Relaxed point defects in LiY5Al3 (P63/mcm)

Each is one defect in a periodic cell, named by the atoms that it adds and removes. Nearby atoms may have rearranged, and its site needn't be the most stable one. Unless it was free, the lattice is the bulk crystal's, which may come from another functional.

One interstitial N atom (Al6Li2NY10), relaxed in r2SCAN with the lattice free:
19
Lattice="0 0 -6.6831 -4.4876 -7.7727 0 -4.4876 7.7727 0" pbc="T T T"
Y -4.489 -2.598 -6.517
Y -4.489 2.584 -6.517
Y -6.784 -0.007 -4.909
Al -3.61 -0.007 -4.909
Y -1.097 1.891 -4.909
Al -7.172 3.118 -4.909
Al -2.684 4.64 -4.909
Y -5.585 5.867 -4.909
N -4.489 7.765 -4.909
Y -4.489 -2.598 -3.301
Y -4.489 2.584 -3.301
Li -4.489 7.765 -2.888
Al -5.93 -0.007 -1.568
Y -2.907 -0.007 -1.568
Y -7.524 2.509 -1.568
Al -1.525 2.631 -1.568
Al -6.012 5.127 -1.568
Y -3.036 5.249 -1.568
Li -4.489 7.765 -0.247
